Relaxed structures: I-42d MgGeAs2(110) on I-42d AgAlSe2(110)

1 cell of MgGeAs2(110) on 1 of AgAlSe2(110), with [1-11] along [1-11]; the film is strained by +0.5% and −1.8% in the plane and +0.7% along its normal. The learned potential PET-MAD placed the film on the substrate, for up to three pairs of terminations. DFT then relaxed up to 6 Å on each side of the interface, with the rest of the substrate held and the rest of the film rigid, and the same atoms of each slab alone.

The interface (9 Ag, 9 Al, 22 As, 11 Ge, 11 Mg and 18 Se atoms), relaxed in r2SCAN+rVV10:
80
Lattice="6.8866 0 0 -1.7005 6.6733 0 0 0 56" pbc="T T F"
Se 0.319 2.667 7.431
Se 2.602 5.794 8.102
Ag 6.604 0.434 8.54
Al 2.09 3.531 8.579
Ag -0.524 3.204 9.842
Se 3.682 2.456 9.968
Al 3.422 0.069 10.088
Se -0.511 5.883 10.312
Se 2.892 5.981 12.057
Ag 2.584 3.347 12.216
Al 5.172 6.665 12.218
Se 0.114 2.384 12.332
Se -0.722 5.717 14.165
Ag 3.443 0 14.319
Al -0.85 3.337 14.319
Se 3.761 2.624 14.473
Se 0.318 2.624 16.278
Ag 0 0 16.432
Al 2.593 3.337 16.432
Se 2.722 5.717 16.586
Se 3.572 2.381 18.391
Al 3.443 0 18.545
Ag -0.85 3.337 18.545
Se -0.533 5.961 18.699
Se 2.901 5.989 20.517
Ag 2.606 3.375 20.639
Al -0.001 0.009 20.656
Se 0.151 2.391 20.804
Se -0.749 5.73 22.629
Al 6.019 3.347 22.739
Ag 1.727 6.634 22.823
Se 3.762 2.599 22.882
Se 0.357 2.615 24.681
Al 2.676 3.277 24.907
Se 2.816 5.685 25.018
Ag -1.568 6.654 25.018
As 3.702 2.319 26.863
Mg -0.733 3.153 27
As -0.428 5.759 27.083
Ge 1.837 6.604 27.068
As 3.06 5.78 28.985
Mg 2.774 3.194 29.114
Ge -1.518 6.527 29.104
As 0.338 2.272 29.205
As -0.522 5.605 31.115
Ge -0.678 3.188 31.215
Mg 1.917 6.521 31.218
As 3.904 2.439 31.332
As 0.458 2.438 33.226
Ge 2.764 3.19 33.336
Mg -1.524 6.524 33.332
As 2.925 5.608 33.445
As 3.777 2.272 35.342
Mg -0.673 3.189 35.454
Ge 1.915 6.528 35.451
As -0.393 5.777 35.56
As 3.051 5.775 37.46
Mg 2.77 3.187 37.566
Ge -1.53 6.527 37.57
As 0.332 2.272 37.678
As -0.516 5.609 39.575
Ge -0.678 3.192 39.685
Mg 1.92 6.526 39.688
As 3.901 2.44 39.794
As 0.458 2.438 41.694
Ge 2.764 3.19 41.804
Mg -1.524 6.524 41.8
As 2.925 5.608 41.912
As 3.763 2.278 43.839
Mg -0.663 3.192 43.918
Ge 1.892 6.526 43.903
As -0.418 5.787 44.035
As 3.043 5.751 45.883
Ge -1.552 6.554 46.067
As 0.355 2.304 46.181
Mg 2.82 3.168 46.159
Ge 5.718 3.347 47.709
Mg 3.346 0.099 47.798
As -0.771 5.683 48.202
As 3.738 2.552 48.573

The strained slab of I-42d MgGeAs2(110) alone (22 As, 11 Ge and 11 Mg atoms), relaxed in r2SCAN+rVV10:
44
Lattice="6.8866 0 0 -1.7005 6.6733 0 0 0 35.84" pbc="T T F"
As 3.605 2.415 6.908
As -0.531 6.022 7.289
Mg 5.905 3.409 7.676
Ge 3.357 0.299 7.77
Mg 2.785 3.125 9.337
As 3.028 5.749 9.3
Ge -1.554 6.552 9.425
As 0.329 2.297 9.602
As -0.541 5.64 11.452
Ge -0.69 3.221 11.591
Mg 1.913 6.523 11.571
As 3.889 2.466 11.651
As 0.452 2.447 13.577
Ge 2.758 3.2 13.687
Mg -1.529 6.533 13.683
As 2.919 5.617 13.796
As 3.771 2.281 15.692
Mg -0.679 3.199 15.805
Ge 1.909 6.537 15.802
As -0.398 5.786 15.911
As 3.045 5.784 17.811
Mg 2.764 3.197 17.917
Ge -1.535 6.536 17.921
As 0.326 2.281 18.029
As -0.522 5.618 19.926
Ge -0.684 3.201 20.036
Mg 1.914 6.535 20.038
As 3.895 2.449 20.145
As 0.452 2.447 22.045
Ge 2.758 3.2 22.155
Mg -1.529 6.533 22.151
As 2.919 5.617 22.263
As 3.757 2.287 24.189
Mg -0.669 3.202 24.269
Ge 1.886 6.535 24.254
As -0.424 5.796 24.386
As 3.037 5.761 26.234
Ge -1.557 6.563 26.418
As 0.349 2.313 26.532
Mg 2.814 3.177 26.51
Mg 3.34 0.108 28.149
Ge 5.712 3.356 28.06
As -0.776 5.693 28.553
As 3.732 2.561 28.924
